Relaxed structures from a DFT study of the reaction O-H* + HfCl4 → O-HfCl3* + HCl (first ligand exchange) on α-cristobalite SiO2(101) with 2.4 OSiMe3 and 2.4 OH per nm²

They can include metastable forms and reference structures, such as a clean host or a free molecule. Learned potentials proposed many of the starting structures, and made any amorphous part.

A slab (C12H48O64Si36), relaxed in r2SCAN+rVV10 with the first 40 atoms held:
160
Lattice="12.8567 0 0 -2.0524 12.6918 0 0 0 25" pbc="T T F"
H 7.08 2.814 6
H 3.353 5.987 6
H -0.375 9.16 6
H 8.755 12.333 6
H 1.73 0.184 6.474
H 10.859 3.357 6.474
H 7.132 6.53 6.474
H 3.405 9.703 6.474
O 5.86 1.102 7.332
O 2.133 4.275 7.332
O 11.262 7.448 7.332
O 7.535 10.621 7.332
Si 6.589 2.542 7.355
Si 2.862 5.715 7.355
Si -0.866 8.888 7.355
Si 8.264 12.061 7.355
Si 2.254 0.295 7.843
O 9.267 0.518 7.774
Si 11.383 3.467 7.843
O 5.539 3.691 7.774
Si 7.656 6.64 7.843
O 1.812 6.864 7.774
Si 3.929 9.813 7.843
O 10.941 10.037 7.774
O 0 2.816 7.898
O 9.129 5.989 7.898
O 5.402 9.162 7.898
O 1.675 12.335 7.898
Si 5.232 0.017 8.345
O 2.383 1.84 8.29
Si 1.505 3.19 8.345
O 11.512 5.013 8.29
Si 10.634 6.363 8.345
O 7.785 8.186 8.29
Si 6.907 9.536 8.345
O 4.058 11.358 8.29
O 7.806 2.577 8.414
O 4.078 5.75 8.414
O 0.351 8.923 8.414
O 9.481 12.096 8.414
Si 9.104 1.723 8.835
Si 5.377 4.891 8.847
Si 1.648 8.069 8.839
O 10.41 2.672 8.866
O 6.682 5.844 8.866
O 2.957 9.016 8.865
Si 10.778 11.235 8.854
O -0.774 12.19 8.865
O 5.28 0.634 9.837
O 10.676 7 9.828
O 6.936 10.15 9.846
O 1.519 3.801 9.851
O 8.881 1.124 10.31
O 5.18 4.295 10.334
O 1.431 7.485 10.324
O 10.587 10.64 10.345
O 9.608 5.066 11.215
O 2.118 11.406 11.237
Si 4.838 0.185 11.322
O 0.489 1.885 11.302
Si 10.248 6.549 11.316
O 5.875 8.224 11.257
Si 6.508 9.709 11.341
Si 1.123 3.37 11.359
O 11.094 0.577 11.652
O 7.374 3.765 11.73
O 3.632 6.934 11.674
Si 9.597 1.162 11.751
Si 5.863 4.323 11.799
Si 2.136 7.525 11.773
O -0.111 10.096 11.79
Si -1.621 10.667 11.829
O 3.733 1.216 11.885
O 9.136 7.564 11.898
O 5.398 10.721 11.941
O 0.022 4.376 11.989
O 6.11 0.23 12.312
Si 12.549 0.882 12.294
O 9.685 2.671 12.332
O 2.416 3.43 12.324
Si 8.873 4.066 12.257
O 11.532 6.596 12.288
Si 5.104 7.226 12.273
O 7.77 9.754 12.341
Si 1.389 10.423 12.303
O 5.914 5.833 12.387
O 2.208 9.029 12.374
O -1.555 12.18 12.408
O 8.725 0.241 12.736
Si 3.64 2.511 12.848
O 5.001 3.382 12.782
O 1.278 6.594 12.76
O 10.344 9.745 12.808
Si 5.316 12.062 12.848
Si -0.086 5.735 12.866
Si 8.999 8.85 12.876
O 12.446 1.485 13.796
O 8.911 4.678 13.758
O 5.051 7.832 13.777
O 1.43 11.06 13.795
H 12.067 2.362 13.908
H 8.464 5.514 13.918
H 4.67 8.707 13.904
H 1.08 11.948 13.923
O 3.393 1.996 14.35
O -0.307 5.408 14.425
O 8.729 8.332 14.365
H 0.015 8.493 14.433
O 5.141 11.689 14.401
H 7.662 2.135 14.635
H 11.181 8.209 14.845
H 5.976 1.726 14.955
H 3.879 4.962 15.158
C -0.656 8.143 15.222
H 9.893 0.339 15.281
H 6.399 9.872 15.336
C 6.986 1.683 15.366
H 0.933 3.628 15.404
H 6.869 6.043 15.409
H 2.264 6.817 15.526
H 5.251 3.991 15.687
Si -0.168 6.426 15.745
Si 5.451 12.626 15.752
Si 3.186 2.675 15.86
C 4.208 4.233 15.902
Si 8.095 8.131 15.883
H 0.843 1.988 16.045
C 1.369 2.941 16.13
H 8.472 5.637 16.058
C 7.643 6.341 16.123
H -0.558 8.846 16.053
C 6.55 9.137 16.126
C 7.276 12.64 16.131
H 5.67 8.494 16.153
H 7.018 2.31 16.262
C 1.593 6.518 16.336
H 7.676 11.657 16.378
H 1.956 5.579 16.749
H 10.558 5.64 16.733
H 3.404 11.775 16.821
H 4.17 4.722 16.879
H 9.673 9.719 16.933
H 3.329 0.475 16.978
H 9.522 0.609 16.982
H 4.86 1.343 17.13
C 3.778 1.46 17.134
H 1.186 3.341 17.131
C 11.599 5.678 17.054
H 7.201 6.231 17.118
H 1.667 7.279 17.118
H 10.257 8.067 17.131
C 9.364 8.688 17.127
H 6.608 9.673 17.075
C 4.448 11.87 17.123
H 11.919 4.653 17.254
H 4.811 10.872 17.367
H 11.646 6.234 17.993
H 4.482 12.474 18.033
H 3.482 1.799 18.13
H 8.927 8.655 18.129

A slab (C12Cl4H48HfO64Si36), relaxed in r2SCAN+rVV10 with the first 40 atoms held:
165
Lattice="12.8567 0 0 -2.0524 12.6918 0 0 0 25" pbc="T T F"
H 7.08 2.814 6
H 3.353 5.987 6
H -0.375 9.16 6
H 8.755 12.333 6
H 1.73 0.184 6.474
H 10.859 3.357 6.474
H 7.132 6.53 6.474
H 3.405 9.703 6.474
O 5.86 1.102 7.332
O 2.133 4.275 7.332
O 11.262 7.448 7.332
O 7.535 10.621 7.332
Si 6.589 2.542 7.355
Si 2.862 5.715 7.355
Si -0.866 8.888 7.355
Si 8.264 12.061 7.355
Si 2.254 0.295 7.843
O 9.267 0.518 7.774
Si 11.383 3.467 7.843
O 5.539 3.691 7.774
Si 7.656 6.64 7.843
O 1.812 6.864 7.774
Si 3.929 9.813 7.843
O 10.941 10.037 7.774
O 0 2.816 7.898
O 9.129 5.989 7.898
O 5.402 9.162 7.898
O 1.675 12.335 7.898
Si 5.232 0.017 8.345
O 2.383 1.84 8.29
Si 1.505 3.19 8.345
O 11.512 5.013 8.29
Si 10.634 6.363 8.345
O 7.785 8.186 8.29
Si 6.907 9.536 8.345
O 4.058 11.358 8.29
O 7.806 2.577 8.414
O 4.078 5.75 8.414
O 0.351 8.923 8.414
O 9.481 12.096 8.414
Si 9.104 1.723 8.835
Si 5.378 4.894 8.841
Si 1.648 8.067 8.833
Si 10.778 11.234 8.85
O 10.413 2.669 8.865
O 6.683 5.845 8.864
O 2.955 9.016 8.864
O -0.777 12.195 8.868
O 5.255 0.626 9.849
O 10.683 6.991 9.833
O 6.952 10.157 9.843
O 1.505 3.79 9.863
O 8.9 1.117 10.311
O 5.191 4.283 10.318
O 1.429 7.445 10.299
O 10.588 10.632 10.337
O 9.781 4.971 11.229
O 5.991 8.145 11.196
O 2.181 11.343 11.214
Si 4.887 0.124 11.345
O 0.598 1.831 11.329
Si 10.356 6.48 11.329
Si 6.588 9.64 11.331
Si 1.216 3.333 11.389
O 3.715 6.902 11.519
O 11.139 0.587 11.626
O 7.466 3.79 11.603
Si 5.941 4.291 11.748
Si 2.216 7.461 11.704
O -0.064 10.062 11.71
Si 9.612 1.117 11.753
Si -1.582 10.593 11.801
O 3.801 1.106 12.032
O 9.225 7.422 11.988
O 5.47 10.591 12.006
O 0.119 4.26 12.146
Si 12.608 0.809 12.229
Si 8.932 4.031 12.243
O 11.69 6.546 12.228
Si 5.157 7.182 12.197
O 6.201 0.135 12.276
O 2.56 3.38 12.273
O 2.269 8.961 12.304
O 7.883 9.661 12.284
Si 1.437 10.346 12.254
O 9.684 2.605 12.384
O 5.943 5.783 12.38
O -1.545 12.104 12.419
O 8.788 0.13 12.703
O 5.156 3.278 12.717
O 1.434 6.484 12.708
O 10.434 9.634 12.775
Si 3.762 2.479 12.886
Si 0.035 5.704 12.902
Si 9.076 8.761 12.896
Si 5.378 11.961 12.871
O 8.887 4.663 13.729
O 5.019 7.829 13.675
O 12.483 1.482 13.763
H 12.093 2.374 13.77
H 8.523 5.545 13.848
H 4.711 8.739 13.752
O 1.471 10.93 13.755
H 0.827 11.58 14.059
H -0.085 8.597 14.199
O 3.535 2.182 14.448
O 8.783 8.31 14.396
O 5.174 11.6 14.418
H 6.45 1.956 14.547
O -0.19 5.54 14.483
H 4.006 5.28 14.675
H 8.165 1.711 14.893
H 11.18 8.279 14.881
Cl 8.701 11.698 14.857
C -0.613 8.298 15.108
H 5.452 4.406 15.183
H 2.401 7.225 15.19
C 7.156 1.602 15.302
H 1.065 3.761 15.413
C 4.436 4.678 15.479
H 7.291 5.846 15.726
Si 0.038 6.668 15.709
H 6.488 9.829 15.708
Cl -0.606 12.499 15.704
H 2.331 12.587 15.667
Hf 12.085 0.605 15.847
Si 3.472 3.124 15.826
H 5.817 8.199 15.836
H -0.441 9.086 15.847
Si 4.816 12.511 15.781
Cl 10.963 2.682 15.958
Si 8.27 8.108 15.967
H 2.941 10.98 16.043
H 9.019 5.705 16.073
C 1.843 6.933 16.082
H 7.099 2.275 16.16
C 1.675 3.39 16.236
C 6.594 8.866 16.208
C 3.079 12.045 16.244
C 8.119 6.28 16.294
H 4.505 5.316 16.363
H 2.337 6.069 16.521
H 1.278 2.43 16.581
H 1.92 7.757 16.798
H 9.753 9.895 16.856
H 10.937 5.919 17.039
H 6.975 12.068 16.998
H 1.562 4.079 17.075
C 9.503 8.87 17.133
H 5.224 2.005 17.236
C -0.848 6.019 17.208
H 10.43 8.301 17.19
C 5.91 12.089 17.225
C 4.175 2.279 17.322
H 6.426 9.022 17.277
H 2.888 12.217 17.303
H 7.886 6.13 17.352
H -0.473 5.035 17.493
H 3.603 1.388 17.584
H 5.639 11.131 17.669
H 7.806 0.167 17.988
Cl 11.815 0.103 18.104
H -0.703 6.693 18.056
H 9.07 8.899 18.137
H 4.084 2.986 18.154

A slab (C12Cl4H48HfO64Si36), relaxed in r2SCAN+rVV10 with the first 40 atoms held:
165
Lattice="12.8567 0 0 -2.0524 12.6918 0 0 0 25" pbc="T T F"
H 7.08 2.814 6
H 3.353 5.987 6
H -0.375 9.16 6
H 8.755 12.333 6
H 1.73 0.184 6.474
H 10.859 3.357 6.474
H 7.132 6.53 6.474
H 3.405 9.703 6.474
O 5.86 1.102 7.332
O 2.133 4.275 7.332
O 11.262 7.448 7.332
O 7.535 10.621 7.332
Si 6.589 2.542 7.355
Si 2.862 5.715 7.355
Si -0.866 8.888 7.355
Si 8.264 12.061 7.355
Si 2.254 0.295 7.843
O 9.267 0.518 7.774
Si 11.383 3.467 7.843
O 5.539 3.691 7.774
Si 7.656 6.64 7.843
O 1.812 6.864 7.774
Si 3.929 9.813 7.843
O 10.941 10.037 7.774
O 0 2.816 7.898
O 9.129 5.989 7.898
O 5.402 9.162 7.898
O 1.675 12.335 7.898
Si 5.232 0.017 8.345
O 2.383 1.84 8.29
Si 1.505 3.19 8.345
O 11.512 5.013 8.29
Si 10.634 6.363 8.345
O 7.785 8.186 8.29
Si 6.907 9.536 8.345
O 4.058 11.358 8.29
O 7.806 2.577 8.414
O 4.078 5.75 8.414
O 0.351 8.923 8.414
O 9.481 12.096 8.414
Si 9.104 1.723 8.836
Si 5.378 4.894 8.84
Si 1.648 8.068 8.833
O 10.413 2.669 8.865
O 6.682 5.845 8.864
O 2.955 9.017 8.865
Si 10.777 11.233 8.853
O -0.777 12.194 8.867
O 5.256 0.626 9.849
O 10.684 6.992 9.832
O 6.96 10.163 9.84
O 1.501 3.782 9.868
O 8.894 1.121 10.313
O 5.186 4.284 10.317
O 1.432 7.447 10.299
O 10.586 10.631 10.339
O 9.776 4.975 11.229
O 5.977 8.156 11.179
O 2.177 11.356 11.236
Si 4.872 0.142 11.345
Si 10.348 6.485 11.327
Si 6.585 9.645 11.323
O 0.587 1.84 11.361
Si 1.207 3.34 11.398
O 3.712 6.903 11.537
O 11.128 0.594 11.63
O 7.461 3.79 11.598
Si 5.939 4.299 11.745
Si 2.213 7.468 11.708
O -0.073 10.06 11.705
Si 9.605 1.126 11.756
Si -1.589 10.598 11.808
O 3.798 1.14 12.017
O 9.209 7.425 11.976
O 5.463 10.603 11.985
O 0.109 4.278 12.14
Si 8.924 4.038 12.242
O 11.675 6.557 12.236
Si 5.162 7.19 12.191
O 6.181 0.143 12.288
Si 12.593 0.811 12.252
O 2.548 3.4 12.288
O 2.268 8.971 12.302
O 7.866 9.659 12.294
Si 1.418 10.35 12.256
O 9.673 2.611 12.392
O 5.952 5.795 12.368
O -1.568 12.104 12.424
O 8.772 0.144 12.708
O 5.15 3.299 12.723
O 1.421 6.502 12.712
O 10.424 9.63 12.772
Si 3.755 2.5 12.891
Si 0.025 5.716 12.904
Si 9.067 8.759 12.894
Si 5.369 11.967 12.854
O 8.868 4.674 13.727
O 5.045 7.844 13.669
H 4.808 8.773 13.744
O 1.258 10.981 13.728
O 12.446 1.469 13.788
H 12.078 2.37 13.802
H 8.524 5.565 13.837
H -0.12 8.61 14.186
H 1.994 11.111 14.331
O 8.777 8.293 14.391
O 5.139 11.579 14.398
H 6.474 1.953 14.547
O 3.548 2.203 14.456
O -0.193 5.554 14.486
H 4.084 5.296 14.694
Cl 8.668 11.692 14.844
H 8.182 1.68 14.909
H 11.164 8.267 14.889
H 2.4 7.264 15.131
C -0.628 8.306 15.104
H 5.519 4.404 15.202
C 7.167 1.582 15.306
H 1.127 3.867 15.44
C 4.504 4.684 15.495
H 2.296 12.572 15.585
Si 0.052 6.688 15.703
H 6.48 9.789 15.71
Si 3.508 3.146 15.833
H 7.339 5.817 15.769
H -0.463 9.105 15.832
Si 4.8 12.493 15.763
Cl -0.664 12.568 15.827
Hf 12.029 0.597 15.888
H 5.829 8.151 15.851
Cl 11.002 2.728 15.996
C 1.864 6.974 16.037
Si 8.286 8.098 15.97
H 2.929 10.958 16.048
H 9.075 5.71 16.081
H 7.11 2.246 16.171
C 6.599 8.831 16.216
C 3.04 12.041 16.182
C 1.727 3.466 16.256
C 8.17 6.272 16.316
H 4.575 5.315 16.385
H 2.378 6.121 16.473
H 1.293 2.519 16.585
H 1.944 7.805 16.746
H 9.784 9.898 16.812
H 6.912 11.952 17.008
H 1.647 4.15 17.103
H 10.984 5.937 17.079
C 9.516 8.888 17.121
H 5.238 1.975 17.238
C -0.797 6.045 17.225
H 10.434 8.308 17.208
C 5.846 12.022 17.223
H 2.807 12.238 17.229
C 4.196 2.276 17.324
H 6.434 8.994 17.284
H 7.962 6.128 17.381
H -0.411 5.065 17.51
H 3.596 1.404 17.584
H 5.525 11.076 17.658
H 7.769 0.104 17.986
Cl 11.616 0.068 18.121
H -0.639 6.728 18.064
H 9.073 8.959 18.119
H 4.126 2.982 18.158

A slab (C12Cl4H48HfO64Si36), relaxed in r2SCAN+rVV10 with the first 40 atoms held:
165
Lattice="12.8567 0 0 -2.0524 12.6918 0 0 0 25" pbc="T T F"
H 7.08 2.814 6
H 3.353 5.987 6
H -0.375 9.16 6
H 8.755 12.333 6
H 1.73 0.184 6.474
H 10.859 3.357 6.474
H 7.132 6.53 6.474
H 3.405 9.703 6.474
O 5.86 1.102 7.332
O 2.133 4.275 7.332
O 11.262 7.448 7.332
O 7.535 10.621 7.332
Si 6.589 2.542 7.355
Si 2.862 5.715 7.355
Si -0.866 8.888 7.355
Si 8.264 12.061 7.355
Si 2.254 0.295 7.843
O 9.267 0.518 7.774
Si 11.383 3.467 7.843
O 5.539 3.691 7.774
Si 7.656 6.64 7.843
O 1.812 6.864 7.774
Si 3.929 9.813 7.843
O 10.941 10.037 7.774
O 0 2.816 7.898
O 9.129 5.989 7.898
O 5.402 9.162 7.898
O 1.675 12.335 7.898
Si 5.232 0.017 8.345
O 2.383 1.84 8.29
Si 1.505 3.19 8.345
O 11.512 5.013 8.29
Si 10.634 6.363 8.345
O 7.785 8.186 8.29
Si 6.907 9.536 8.345
O 4.058 11.358 8.29
O 7.806 2.577 8.414
O 4.078 5.75 8.414
O 0.351 8.923 8.414
O 9.481 12.096 8.414
Si 9.104 1.72 8.841
Si 5.379 4.895 8.838
Si 1.648 8.066 8.837
Si 10.776 11.235 8.848
O 10.412 2.668 8.866
O 6.684 5.844 8.863
O 2.954 9.019 8.864
O -0.777 12.194 8.869
O 10.703 6.986 9.836
O 7.02 10.17 9.825
O 5.221 0.624 9.859
O 1.46 3.801 9.851
O 8.901 1.114 10.321
O 5.191 4.291 10.317
O 1.444 7.448 10.308
O 10.568 10.64 10.336
O 5.954 8.163 11.097
O 9.816 4.965 11.236
Si 10.364 6.483 11.333
Si 6.58 9.641 11.283
O 2.092 11.417 11.277
Si 4.854 0.173 11.377
O 0.599 1.861 11.398
Si 1.211 3.369 11.388
O 7.485 3.819 11.569
O 3.707 6.921 11.587
O 11.128 0.593 11.657
Si 5.967 4.332 11.732
Si 2.21 7.497 11.727
O -0.108 10.042 11.72
Si 9.593 1.11 11.776
Si -1.619 10.595 11.805
O 5.448 10.632 11.855
O 9.208 7.423 11.957
O 3.823 1.184 12.112
O 2.605 3.473 12.176
Si 8.941 4.037 12.238
O 0.132 4.304 12.159
Si 5.182 7.226 12.172
O 6.186 0.14 12.286
Si 12.596 0.819 12.265
O 5.989 5.836 12.335
O 11.671 6.566 12.272
O 2.264 9.011 12.289
O 7.813 9.625 12.316
Si 1.379 10.363 12.278
O 9.664 2.6 12.403
O -1.558 12.106 12.428
O 8.758 0.127 12.731
O 5.195 3.343 12.735
O 1.408 6.555 12.749
O 10.374 9.648 12.771
Si 5.357 11.926 12.823
Si 3.767 2.603 12.895
Si 0.032 5.734 12.937
Si 9.038 8.741 12.89
O 5.15 7.93 13.63
O 8.875 4.679 13.721
H 4.878 8.851 13.709
O 12.457 1.454 13.813
H 12.093 2.355 13.841
H 8.524 5.569 13.823
O 1.36 10.89 13.804
H 0.683 11.504 14.111
H -0.138 8.554 14.235
H 3.319 5.581 14.279
O 5.149 11.369 14.31
O 8.774 8.248 14.385
O 3.434 2.483 14.459
O -0.172 5.533 14.518
H 4.641 0.11 14.58
H 4.991 5.089 14.574
H 11.085 8.239 14.811
Cl 8.708 11.648 14.874
C 4.009 5.201 15.036
H 5.795 1.345 15.079
C -0.728 8.267 15.109
C 5.297 0.425 15.388
H 2.265 7.403 15.522
Si 3.506 3.555 15.738
H 7.151 5.869 15.682
H 6.589 9.848 15.659
H 2.753 10.007 15.689
H 4.108 5.963 15.809
Si -0.09 6.654 15.769
H -0.608 9.066 15.846
Si 4.444 11.774 15.772
Cl -0.563 12.588 15.769
Hf 12.079 0.543 15.901
H 1.026 3.749 15.857
H 5.83 8.271 15.863
Si 8.266 8.057 15.959
Cl 11.016 2.639 16.068
H 8.852 5.6 16.075
H 4.663 0.654 16.242
C 6.643 8.909 16.208
C 7.993 6.241 16.273
C 1.639 7.032 16.335
C 3.505 10.309 16.422
H 8.323 0.568 16.491
C 1.83 3.475 16.542
H 5.789 3.076 16.656
H 4.124 9.448 16.667
H 2.15 6.203 16.818
H 1.668 2.449 16.886
H 9.799 9.781 16.865
C 5.758 12.401 16.932
C 4.775 3.161 17.048
H 10.773 5.744 16.966
H 1.554 7.841 17.067
C 9.521 8.762 17.136
C 11.823 5.927 17.194
H 10.429 8.169 17.202
H 6.513 11.658 17.191
H 7.722 6.109 17.325
H 6.49 9.124 17.268
H 2.97 10.605 17.329
H 1.763 4.118 17.422
H -0.592 4.97 17.48
H 4.553 2.267 17.632
H 4.765 4.011 17.739
H 7.345 0.051 17.861
H -0.984 6.587 18.063
H 9.075 8.801 18.134
Cl 9.73 12.644 18.131

A slab (C12Cl4H48HfO64Si36), relaxed in r2SCAN+rVV10 with the first 40 atoms held:
165
Lattice="12.8567 0 0 -2.0524 12.6918 0 0 0 25" pbc="T T F"
H 7.08 2.814 6
H 3.353 5.987 6
H -0.375 9.16 6
H 8.755 12.333 6
H 1.73 0.184 6.474
H 10.859 3.357 6.474
H 7.132 6.53 6.474
H 3.405 9.703 6.474
O 5.86 1.102 7.332
O 2.133 4.275 7.332
O 11.262 7.448 7.332
O 7.535 10.621 7.332
Si 6.589 2.542 7.355
Si 2.862 5.715 7.355
Si -0.866 8.888 7.355
Si 8.264 12.061 7.355
Si 2.254 0.294 7.843
O 9.266 0.518 7.774
Si 11.383 3.467 7.843
O 5.539 3.691 7.774
Si 7.656 6.64 7.843
O 1.812 6.864 7.774
Si 3.929 9.813 7.843
O 10.942 10.037 7.774
O 0 2.816 7.898
O 9.129 5.989 7.898
O 5.402 9.162 7.898
O 1.675 12.335 7.898
Si 5.232 0.017 8.345
O 2.383 1.84 8.29
Si 1.505 3.19 8.345
O 11.512 5.013 8.29
Si 10.634 6.363 8.345
O 7.785 8.186 8.29
Si 6.907 9.536 8.345
O 4.058 11.358 8.29
O 7.806 2.577 8.414
O 4.078 5.75 8.414
O 0.351 8.923 8.414
O 9.48 12.096 8.414
Si 9.104 1.723 8.834
Si 5.377 4.892 8.844
Si 1.648 8.067 8.834
O 10.413 2.669 8.866
O 6.681 5.846 8.864
O 2.955 9.015 8.864
Si 10.778 11.233 8.851
O -0.778 12.195 8.867
O 5.268 0.627 9.847
O 10.679 6.999 9.83
O 6.944 10.16 9.841
O 1.501 3.8 9.857
O 8.895 1.12 10.31
O 5.193 4.283 10.324
O 1.425 7.449 10.301
O 10.598 10.627 10.339
O 9.735 5 11.216
O 5.954 8.176 11.216
O 2.173 11.362 11.218
Si 4.881 0.142 11.344
O 0.577 1.849 11.321
Si 10.328 6.501 11.325
Si 6.568 9.666 11.335
Si 1.192 3.352 11.379
O 3.697 6.893 11.541
O 11.13 0.587 11.626
O 7.445 3.778 11.643
Si 2.202 7.47 11.713
O -0.064 10.07 11.746
Si 9.609 1.137 11.751
Si 5.924 4.301 11.765
Si -1.584 10.6 11.809
O 3.79 1.143 11.992
O 9.201 7.455 11.973
O 5.464 10.639 12.001
O 0.091 4.289 12.114
Si 12.6 0.818 12.222
Si 8.923 4.045 12.244
O 11.652 6.561 12.239
Si 5.139 7.191 12.209
O 6.181 0.162 12.296
O 2.526 3.404 12.275
O 2.277 8.974 12.299
O 7.864 9.69 12.287
Si 1.445 10.361 12.266
O 9.704 2.632 12.361
O 5.946 5.802 12.375
O -1.546 12.119 12.407
O 8.776 0.18 12.721
O 5.112 3.318 12.744
O 1.397 6.515 12.721
O 10.418 9.652 12.783
Si 3.727 2.496 12.876
Si 0.005 5.717 12.897
Si 9.054 8.784 12.895
Si 5.372 11.999 12.88
O 8.909 4.67 13.734
O 5.001 7.818 13.696
O 12.473 1.488 13.759
H 12.03 2.356 13.773
H 4.67 8.717 13.789
O 1.505 10.953 13.764
H 8.506 5.531 13.876
H 0.837 11.576 14.076
H -0.074 8.601 14.264
O 3.468 2.147 14.421
O 8.748 8.325 14.392
O 5.195 11.633 14.429
O -0.219 5.517 14.473
H 6.026 1.852 14.684
H 7.791 1.84 14.769
H 3.98 5.204 14.867
H 11.163 8.262 14.869
Cl 8.722 11.661 14.881
C -0.64 8.273 15.14
C 6.874 1.605 15.32
H 2.363 7.135 15.26
H 0.971 3.648 15.386
H 5.39 4.273 15.373
C 4.368 4.546 15.648
H 7.16 5.886 15.595
H 6.387 9.808 15.559
Cl -0.609 12.426 15.619
Si -0.018 6.623 15.723
Hf 12.101 0.592 15.828
Si 4.891 12.503 15.829
Cl 10.869 2.618 15.917
Si 3.368 2.989 15.855
Si 8.178 8.113 15.942
H 5.723 8.21 15.905
H -0.5 9.036 15.91
H 2.477 11.916 15.899
H 8.852 5.685 16.078
C 1.781 6.859 16.142
H 6.864 2.271 16.186
C 1.562 3.28 16.225
C 7.955 6.286 16.23
C 6.514 8.912 16.167
H 3.506 10.641 16.539
C 3.352 11.725 16.519
H 1.15 2.33 16.586
H 4.415 5.125 16.573
H 2.249 5.988 16.596
H 9.08 0.438 16.904
H 1.859 7.686 16.855
H 10.837 5.851 16.963
H 9.625 9.862 16.961
H 1.438 3.982 17.051
C 6.247 12.395 17.101
C -0.956 5.956 17.181
H 10.343 8.263 17.159
C 9.402 8.812 17.155
H 6.382 9.192 17.215
H 6.715 11.419 17.208
H 5.058 1.815 17.291
C 3.987 2.002 17.299
H 7.631 6.134 17.264
H 3.469 1.045 17.371
H -0.589 4.971 17.471
H 3.141 12.051 17.537
H -0.852 6.622 18.042
Cl 11.95 0.15 18.109
H 5.808 12.657 18.069
H 3.755 2.569 18.206
H 8.978 8.748 18.162

A slab (C12Cl3H47HfO64Si36), relaxed in r2SCAN+rVV10 with the first 40 atoms held:
163
Lattice="12.8567 0 0 -2.0524 12.6918 0 0 0 25" pbc="T T F"
H 7.08 2.814 6
H 3.353 5.987 6
H -0.375 9.16 6
H 8.755 12.333 6
H 1.73 0.184 6.474
H 10.859 3.357 6.474
H 7.132 6.53 6.474
H 3.405 9.703 6.474
O 5.86 1.102 7.332
O 2.133 4.275 7.332
O 11.262 7.448 7.332
O 7.535 10.621 7.332
Si 6.589 2.542 7.355
Si 2.862 5.715 7.355
Si -0.866 8.888 7.355
Si 8.264 12.061 7.355
Si 2.254 0.295 7.843
O 9.267 0.518 7.774
Si 11.383 3.467 7.843
O 5.539 3.691 7.774
Si 7.656 6.64 7.843
O 1.812 6.864 7.774
Si 3.929 9.813 7.843
O 10.941 10.037 7.774
O 0 2.816 7.898
O 9.129 5.989 7.898
O 5.402 9.162 7.898
O 1.675 12.335 7.898
Si 5.232 0.017 8.345
O 2.383 1.84 8.29
Si 1.505 3.19 8.345
O 11.512 5.013 8.29
Si 10.634 6.363 8.345
O 7.785 8.186 8.29
Si 6.907 9.536 8.345
O 4.058 11.358 8.29
O 7.806 2.577 8.414
O 4.078 5.75 8.414
O 0.351 8.923 8.414
O 9.481 12.096 8.414
Si 9.106 1.722 8.838
Si 5.378 4.895 8.84
Si 1.648 8.066 8.839
Si 10.777 11.233 8.849
O 10.411 2.672 8.864
O 6.682 5.847 8.864
O 2.954 9.017 8.865
O -0.776 12.192 8.868
O 5.25 0.636 9.842
O 10.692 6.998 9.831
O 6.925 10.167 9.84
O 1.513 3.799 9.852
O 8.917 1.116 10.317
O 5.193 4.294 10.323
O 1.438 7.453 10.313
O 10.581 10.614 10.328
O 9.755 5.007 11.231
O 5.933 8.188 11.214
O 2.143 11.388 11.242
Si 4.868 0.161 11.34
Si 10.332 6.514 11.329
Si 6.548 9.679 11.335
O 0.588 1.873 11.358
Si 1.192 3.375 11.38
O 7.458 3.811 11.634
O 3.685 6.899 11.595
O 11.149 0.596 11.667
Si 2.194 7.494 11.737
O -0.079 10.04 11.718
Si 9.629 1.137 11.763
Si 5.936 4.318 11.755
Si -1.59 10.603 11.792
O 9.191 7.474 11.949
O 3.78 1.159 12
O 5.445 10.643 12.021
O 0.113 4.362 12.062
Si 5.141 7.204 12.228
O 6.184 0.192 12.268
Si 12.619 0.844 12.279
O 2.539 3.445 12.266
Si 8.934 4.053 12.253
O 11.636 6.599 12.272
O 2.281 9.005 12.304
O 7.847 9.708 12.281
Si 1.411 10.366 12.265
O 9.678 2.629 12.378
O 5.947 5.813 12.382
O -1.51 12.12 12.37
O 8.786 0.166 12.722
O 5.134 3.319 12.728
O 1.374 6.581 12.771
O 10.401 9.674 12.783
Si 3.733 2.527 12.856
Si -0.003 5.743 12.904
Si 9.04 8.799 12.875
Si 5.36 12.023 12.872
O 8.913 4.688 13.742
O 5.051 7.844 13.714
O 12.533 1.424 13.801
H 4.729 8.748 13.798
O 1.415 10.928 13.782
H 8.513 5.555 13.862
H 0.827 11.641 14.044
H 6.544 2.094 14.412
O 3.475 2.202 14.415
H 3.28 5.379 14.403
O 8.721 8.326 14.369
H -0.077 8.548 14.431
O 5.122 11.709 14.429
O -0.227 5.482 14.472
H 4.891 4.788 14.824
H 11.086 8.249 14.822
H 8.222 1.835 14.898
Cl 8.751 11.663 15.02
C 7.182 1.751 15.229
H 0.771 3.333 15.181
C 3.87 4.91 15.194
C -0.758 8.204 15.215
H 6.831 6.056 15.315
H 6.418 9.979 15.433
Hf 12.282 0.663 15.532
H 4.347 0.163 15.578
Si 3.226 3.241 15.695
Si 4.773 12.685 15.746
Si -0.251 6.512 15.789
H 2.144 7.143 15.839
Si 8.046 8.125 15.874
H 3.911 5.602 16.035
H 8.388 5.619 16.044
H 5.615 8.507 15.985
H -0.685 8.924 16.033
H 7.066 2.45 16.061
C 1.393 3.12 16.051
C 7.567 6.335 16.075
C 6.501 9.13 16.11
H 2.826 11.251 16.084
C 3.01 12.322 16.204
Cl -0.751 12.159 16.268
H 1.281 2.082 16.395
H 10.458 5.591 16.609
C 1.429 6.741 16.559
H 1.054 3.745 16.876
C 11.462 5.713 17.016
H 1.854 5.844 17.005
H 7.071 6.222 17.044
H 9.582 9.685 17.023
H 6.892 12.184 16.991
Cl 11.083 1.952 17.055
H 5.158 2.543 17.114
H 10.194 8.036 17.142
H 6.497 9.524 17.128
C 4.084 2.676 17.242
C 9.291 8.64 17.158
C 5.832 12.28 17.222
H 2.817 12.582 17.246
H 11.826 4.715 17.27
H 1.318 7.483 17.356
H 3.664 1.743 17.619
H 5.5 11.369 17.72
H 7.776 0.411 17.937
H 11.391 6.286 17.943
H 3.933 3.442 18.008
H 8.84 8.545 18.15
